Relaxed surfaces of Rb3BO3 (R-3c)

Miller indices refer to the conventional cell with roughly a = 10.0 Å, c = 20.5 Å. A slab's termination, or an adsorbate's site, needn't be the most stable one. Unless it was free, the lattice is the bulk crystal's, which may come from another functional.

A (0001) slab (8 B, 24 O and 24 Rb atoms), relaxed in r2SCAN with the first 22 atoms held:
56
Lattice="9.9199 0 0 -4.96 8.5909 0 0 0 29.2129" pbc="T T F"
O 0.737 4.54 12.492
O -1.396 5.683 12.492
B 0 5.727 12.468
O 0.66 6.959 12.492
O 4.3 1.632 13.392
B 4.96 2.864 13.417
O 6.356 2.908 13.392
O 4.223 4.051 13.392
Rb 6.876 0.454 14.606
Rb 1.916 2.409 14.606
Rb -1.154 3.728 14.606
Rb 2.309 5.727 14.606
Rb 6.089 5.727 14.606
Rb -1.154 7.727 14.606
B 0 0 15.796
O -0.66 1.232 15.821
O 4.223 7.404 15.821
O -3.563 8.547 15.821
O 0.66 4.496 16.721
B 0 5.727 16.745
O -1.396 5.772 16.721
O 0.737 6.915 16.721
Rb 7.362 1.17 8.074
Rb 2.292 1.63 8.074
Rb 5.226 5.791 8.074
O 4.705 1.491 9.337
B 4.96 2.864 9.321
O 6.276 3.329 9.337
O 3.899 3.77 9.337
B 0 0 9.423
O -0.076 1.394 9.399
O 3.791 7.828 9.399
O -3.715 7.96 9.399
Rb -1.167 3.392 10.781
Rb 2.606 5.884 10.781
Rb -1.439 7.906 10.781
Rb 6.4 0.899 11.396
Rb 2.538 2.599 11.396
Rb 5.941 5.094 11.396
Rb 7.59 0 17.835
Rb 1.165 2.017 17.835
Rb -3.795 6.574 17.835
Rb -1.88 3.419 18.186
Rb 2.94 5.253 18.186
Rb -1.059 8.51 18.186
O 5.808 1.757 19.102
O 3.577 2.682 19.102
B 4.96 2.864 19.103
O 5.494 4.152 19.102
B 0 0 20.146
O -0.311 1.362 20.144
O 3.936 7.64 20.144
O -3.625 8.18 20.144
Rb 7.215 0.942 21.162
Rb 2.168 1.871 21.162
Rb 5.497 5.778 21.162

A (11-20) slab (12 B, 36 O and 36 Rb atoms), relaxed in r2SCAN with the first 34 atoms held:
84
Lattice="8.7812 0 0 -2.4251 13.0244 0 0 0 30.4375" pbc="T T F"
Rb 5.948 0.741 12.175
Rb 1.62 5.771 12.175
Rb 3.784 3.256 12.568
Rb -0.606 3.256 12.91
Rb 1.558 0.741 13.303
Rb 6.011 5.771 13.303
O 5.331 8.423 13.822
O -0.187 11.114 13.822
Rb -0.515 8.253 14.064
Rb 2.572 9.768 14.09
Rb 5.658 11.284 14.064
O 5.798 2.777 14.482
O 1.771 3.735 14.482
O 7.376 0.944 14.559
O 0.193 5.569 14.559
B 6.554 1.861 15.219
B 1.015 4.651 15.219
B 5.341 8.373 15.219
B -0.198 11.163 15.219
O 6.163 7.456 15.879
O -1.019 12.081 15.879
O 4.586 9.289 15.955
O 0.558 10.247 15.955
Rb 3.784 3.256 16.347
Rb 0.698 1.74 16.373
Rb 6.871 4.772 16.373
O 6.544 1.911 16.615
O 1.025 4.601 16.615
Rb 0.345 7.253 17.134
Rb 4.798 12.284 17.134
Rb -1.819 9.768 17.528
Rb 2.572 9.768 17.87
Rb 4.736 7.253 18.263
Rb 0.408 12.284 18.263
Rb 2.572 9.768 8.207
Rb 4.716 1.538 8.945
O 1.811 1.811 8.881
O 5.758 4.701 8.881
Rb 2.853 4.974 8.945
Rb 7.002 7.242 8.895
Rb -1.858 12.295 8.895
Rb -0.606 3.256 9.085
O 1.421 7.308 9.606
O 0.142 9.37 9.581
O 5.001 10.166 9.581
O 3.722 12.228 9.606
B 2.006 1.923 10.249
B 5.562 4.59 10.249
B 0.819 8.362 10.283
B 4.325 11.175 10.283
O 2.807 0.973 10.912
O 4.761 5.539 10.912
O 1.443 2.979 10.969
O 6.125 3.534 10.969
Rb 3.869 8.185 11.29
Rb 1.274 11.351 11.29
Rb -1.819 9.768 11.519
O 0.911 8.452 11.676
O 4.233 11.085 11.676
O 2.123 1.94 18.762
O 5.445 4.573 18.762
Rb -0.606 3.256 18.918
Rb 5.082 1.673 19.148
Rb 2.487 4.839 19.148
O 1.595 7.485 19.526
O 0.231 9.491 19.468
O 4.913 10.046 19.468
O 3.549 12.052 19.526
B 2.031 1.85 20.155
B 5.537 4.662 20.155
B 0.794 8.435 20.189
B 4.35 11.102 20.189
O 2.634 0.796 20.832
O 4.935 5.716 20.832
O 1.355 2.858 20.856
O 6.214 3.654 20.856
Rb -1.819 9.768 21.352
Rb 8.214 0.729 21.542
Rb -0.646 5.783 21.542
Rb 3.504 8.05 21.492
Rb 1.64 11.486 21.492
O 0.598 8.324 21.557
O 4.546 11.213 21.557
Rb 3.784 3.256 22.231

A (0001) slab (8 B, 24 O and 24 Rb atoms), relaxed in r2SCAN with the first 20 atoms held:
56
Lattice="9.9199 0 0 -4.96 8.5909 0 0 0 28.3129" pbc="T T F"
Rb 3.044 0.454 12.492
Rb 8.004 2.409 12.492
Rb 1.154 3.728 12.492
Rb -2.309 5.727 12.492
Rb 3.831 5.727 12.492
Rb 1.154 7.727 12.492
B 0 0 13.682
O 0.66 1.232 13.706
O -4.223 7.404 13.706
O 3.563 8.547 13.706
O -0.66 4.496 14.606
B 0 5.727 14.631
O 1.396 5.772 14.606
O -0.737 6.915 14.606
Rb 2.309 0 15.821
Rb 6.089 0 15.821
Rb -1.154 1.999 15.821
Rb 1.916 3.318 15.821
Rb -3.044 5.273 15.821
Rb 3.806 6.591 15.821
B 0 0 9.134
O 1.369 0.247 9.132
O 9.021 1.062 9.132
O 4.489 7.281 9.132
Rb 3.857 0.762 9.229
Rb 1.007 2.894 9.19
Rb 7.331 2.96 9.229
Rb 3.691 4.869 9.229
Rb -2.958 6.272 9.19
Rb 1.951 8.016 9.19
O -0.792 4.582 10.391
O 1.388 5.615 10.391
B 0 5.727 10.37
O -0.596 6.986 10.391
O 5.636 1.644 11.164
O 3.565 2.888 11.164
B 4.96 2.864 11.201
O 5.679 4.059 11.164
O 4.241 1.668 17.149
O 6.355 2.839 17.149
B 4.96 2.864 17.112
O 4.284 4.084 17.149
B 0 0 17.943
O 8.532 0.113 17.922
O 0.792 1.146 17.922
O 5.556 7.333 17.922
Rb 6.229 0.858 19.084
Rb -1.007 2.834 19.123
Rb 2.588 2.767 19.084
Rb 6.062 4.965 19.084
Rb 3.009 6.302 19.123
Rb -2.002 8.046 19.123
O 0.899 4.665 19.181
O -1.369 5.48 19.181
B 0 5.727 19.179
O 0.471 7.037 19.181

A (10-14) slab (12 B, 36 O and 36 Rb atoms), relaxed in r2SCAN with the first 32 atoms held:
84
Lattice="9.9199 0 0 0 13.2482 0 0 0 28.8493" pbc="T T F"
Rb 1.129 0.097 12.266
Rb 7.269 0.097 12.266
Rb 2.651 6.721 12.266
Rb 8.791 6.721 12.266
Rb 6.114 4.993 13.271
Rb 3.806 11.617 13.271
O 5.62 2.224 13.476
O 4.3 8.848 13.476
Rb 3.044 3.852 13.934
Rb 6.876 10.477 13.934
O 3.563 1.121 14.117
B 4.96 1.172 14.116
O 6.356 7.745 14.117
B 4.96 7.796 14.116
O 0.737 5.882 14.158
O 9.183 12.506 14.158
O 5.697 0.133 14.691
B 0 4.843 14.734
O 8.523 4.894 14.733
O 4.223 6.757 14.691
B 0 11.467 14.734
O 1.396 11.518 14.733
Rb 8.004 2.162 14.916
Rb 1.916 8.787 14.916
O 0.66 3.791 15.374
O 9.26 10.415 15.374
Rb 1.154 1.022 15.578
Rb 8.766 7.646 15.578
Rb 2.309 5.918 16.583
Rb 6.089 5.918 16.583
Rb 3.831 12.542 16.583
Rb 7.611 12.542 16.583
Rb 2.468 7.793 8.149
Rb 3.685 0.969 8.259
Rb 8.38 5.949 8.971
Rb 1.021 12.399 8.981
O 0.661 9.708 9.247
O 9.474 3.297 9.504
Rb 7.77 11.247 9.49
O 1.508 1.854 9.554
Rb 1.88 4.654 9.579
B 0.13 2.065 9.776
O 4.186 6.64 9.801
B 9.912 8.621 9.82
O 5.586 0.118 9.874
O 0.717 7.437 10.083
O 8.565 8.661 10.118
Rb 6.994 2.746 10.228
O 9.296 0.996 10.302
O 3.447 12.343 10.329
B 4.884 5.607 10.444
B 4.852 12.304 10.392
O 6.272 5.603 10.513
Rb 2.992 9.675 10.805
O 5.488 11.237 11.016
O 4.16 4.613 11.117
Rb 6.064 8.385 11.118
Rb 3.834 1.919 11.364
Rb 1.126 10.72 17.486
Rb 8.816 4.254 17.732
O 0.8 8.026 17.732
O 9.392 1.402 17.833
Rb 1.968 2.964 18.045
O 8.608 7.036 18.337
B 0.076 7.032 18.405
B 0.108 0.335 18.457
O 1.513 0.296 18.52
O 5.584 11.643 18.548
Rb 7.886 9.893 18.622
O 6.315 3.978 18.731
O 4.243 5.202 18.766
B 4.968 4.019 19.029
O 0.774 5.999 19.048
O 9.294 12.521 18.975
B 4.83 10.574 19.073
Rb 3.08 7.985 19.27
O 5.406 9.342 19.345
O 3.452 10.785 19.295
Rb 7.11 1.392 19.359
O 4.299 2.931 19.602
Rb 3.939 0.24 19.868
Rb 6.5 6.69 19.879
Rb 1.274 11.67 20.591
Rb 2.492 4.846 20.701

A (01-12) slab (8 B, 24 O and 24 Rb atoms), relaxed in r2SCAN:
56
Lattice="8.7812 0 0 0 9.9199 0 0 0 27.4427" pbc="T T F"
Rb 8.658 7.139 8.084
Rb 4.267 7.741 8.084
O 2.389 5.767 8.389
O 6.78 9.113 8.389
Rb 4.922 1.256 8.761
Rb 0.531 3.704 8.761
O 7.662 1.343 9.144
O 3.271 3.617 9.144
B 3.305 5.003 9.12
B 7.695 9.877 9.12
O 4.232 5.69 9.941
O 8.622 9.19 9.941
Rb 1.852 1.168 10.378
Rb 6.243 3.792 10.378
Rb 1.866 7.319 10.63
Rb 6.257 7.561 10.63
O 8.288 5.662 10.834
O 3.898 9.218 10.834
O 4.626 1.439 11.695
O 0.236 3.521 11.695
B 4.607 0.042 11.775
B 0.216 4.918 11.775
Rb 7.547 1.125 11.94
Rb 3.156 3.835 11.94
O 0.956 5.562 12.777
O 5.347 9.318 12.777
Rb 4.018 6.875 13.101
Rb 8.409 8.005 13.101
Rb 5.222 1.915 14.342
Rb 0.832 3.045 14.342
O 8.285 0.602 14.665
O 3.894 4.358 14.665
Rb 1.694 6.085 15.503
Rb 6.085 8.795 15.503
B 4.634 5.002 15.668
O 4.615 6.399 15.747
O 0.224 8.481 15.747
B 0.244 9.878 15.668
O 0.953 0.702 16.609
O 5.343 4.258 16.609
Rb 7.374 2.359 16.813
Rb 2.984 2.601 16.813
Rb 7.389 6.128 17.065
Rb 2.998 8.752 17.065
O 5.009 0.73 17.502
O 0.619 4.23 17.502
B 5.936 0.043 18.323
B 1.546 4.917 18.323
O 1.579 6.303 18.298
O 5.97 8.577 18.298
Rb 4.319 6.216 18.682
Rb 8.709 8.664 18.682
O 6.851 0.807 19.054
O 2.461 4.153 19.054
Rb 0.583 2.179 19.358
Rb 4.974 2.781 19.358

A (10-11) slab (8 B, 24 O and 24 Rb atoms), relaxed in r2SCAN with the first 24 atoms held:
56
Lattice="8.7812 0 0 -3.1781 8.186 0 0 0 31.5896" pbc="T T F"
Rb 4.997 0.269 12.924
O -1.772 5.532 12.946
B -0.951 6.661 12.977
O 7.756 1.501 13.526
Rb 1.91 1.49 13.822
Rb 4.045 4.609 13.822
O -0.195 6.944 14.118
B 7.766 0.695 14.667
Rb -0.345 3.925 14.72
O 3.833 7.706 14.698
O -0.193 1.025 15.748
Rb 6.209 6.372 15.659
O 2.618 3.326 15.842
Rb 1.819 6.165 15.931
Rb 2.77 0.425 16.87
B 3.44 3.656 16.922
O 4.196 4.831 16.892
O -0.558 5.593 17.472
Rb 0.515 2.86 17.768
Rb 3.983 7.927 17.768
O 3.45 2.849 18.064
B 0.198 5.875 18.613
O 1.019 7.005 18.644
Rb 6.209 4.082 18.666
Rb 4.969 3.035 7.919
Rb 3.263 6.564 8.908
O 7.183 2.84 9.281
B 7.053 1.442 9.393
O 8.146 0.607 9.49
O 5.741 0.933 9.493
O 2.875 3.705 9.47
Rb 3.07 0.857 9.845
Rb -1.84 5.646 10.035
Rb 0.629 2.821 10.72
B 3.503 3.895 10.692
O 4.347 4.984 10.884
O 3.317 2.961 11.729
Rb 6.178 3.055 11.824
O -0.879 7.508 11.879
Rb 5.025 7.49 11.926
O 0.126 5.029 19.71
Rb 3.004 5.046 19.663
Rb 5.028 1.296 19.766
O 7.89 1.39 19.86
O 3.682 7.553 20.706
B 7.704 0.455 20.897
Rb 1.796 1.53 20.87
Rb 1.087 6.891 21.554
Rb -0.645 3.494 21.744
O 8.331 0.645 22.12
O 5.466 3.417 22.096
O 3.06 3.744 22.099
B 4.154 2.908 22.197
O 4.023 1.511 22.309
Rb 4.765 5.973 22.681
Rb 6.237 1.316 23.67

A (0001) slab (12 B, 36 O and 36 Rb atoms), relaxed in r2SCAN with the first 34 atoms held:
84
Lattice="9.9199 0 0 -4.96 8.5909 0 0 0 35.8693" pbc="T T F"
Rb 6.876 0.454 14.606
Rb 1.916 2.409 14.606
Rb -1.154 3.728 14.606
Rb 2.309 5.727 14.606
Rb 6.089 5.727 14.606
Rb -1.154 7.727 14.606
B 0 0 15.796
O -0.66 1.232 15.821
O 4.223 7.404 15.821
O -3.563 8.547 15.821
O 0.66 4.496 16.721
B 0 5.727 16.745
O -1.396 5.772 16.721
O 0.737 6.915 16.721
Rb 3.831 0 17.935
Rb 7.611 0 17.935
Rb 1.154 1.999 17.935
Rb -1.916 3.318 17.935
Rb 3.044 5.273 17.935
Rb -3.806 6.591 17.935
O 5.697 1.676 19.149
O 3.563 2.819 19.149
B 4.96 2.864 19.124
O 5.62 4.095 19.149
O 1.396 0.044 20.049
O 9.183 1.187 20.049
O 4.3 7.359 20.049
B 0 0 20.073
Rb 3.806 0.864 21.263
Rb 1.129 2.864 21.263
Rb 7.269 2.864 21.263
Rb 3.806 4.863 21.263
Rb -3.044 6.182 21.263
Rb 1.916 8.136 21.263
Rb 7.376 1.173 8.094
Rb 2.287 1.617 8.094
Rb 5.216 5.802 8.094
O 4.723 1.488 9.333
B 4.96 2.864 9.317
O 6.27 3.347 9.333
O 3.887 3.756 9.333
B 0 0 9.475
O -0.08 1.394 9.45
O 3.793 7.824 9.45
O -3.713 7.964 9.45
Rb -1.198 3.423 10.783
Rb 2.595 5.842 10.783
Rb -1.397 7.917 10.783
Rb 6.442 0.896 11.392
Rb 2.515 2.564 11.392
Rb 5.923 5.131 11.392
O 0.672 4.502 12.514
B 0 5.727 12.512
O -1.397 5.757 12.514
O 0.725 6.922 12.514
O 4.37 1.598 13.353
B 4.96 2.864 13.371
O 6.352 2.985 13.353
O 4.159 4.008 13.353
O -0.757 4.555 22.422
B 0 5.727 22.393
O 1.394 5.657 22.422
O -0.636 6.969 22.422
O 5.618 1.632 23.42
O 3.564 2.91 23.42
B 4.96 2.864 23.436
O 5.698 4.049 23.42
Rb 1.144 3.712 24.467
Rb -2.317 5.744 24.467
Rb 1.173 7.726 24.467
Rb 3.091 0.567 24.867
Rb 7.883 2.393 24.867
Rb 3.906 5.631 24.867
B 0 0 25.761
O 0.53 1.29 25.761
O -4.108 7.486 25.761
O 3.578 8.405 25.761
O -1.02 4.772 26.772
O 1.337 5.321 26.772
B 0 5.727 26.775
O -0.317 7.088 26.772
Rb 0.545 2.921 27.807
Rb -2.703 6.659 27.807
Rb 2.158 7.602 27.807
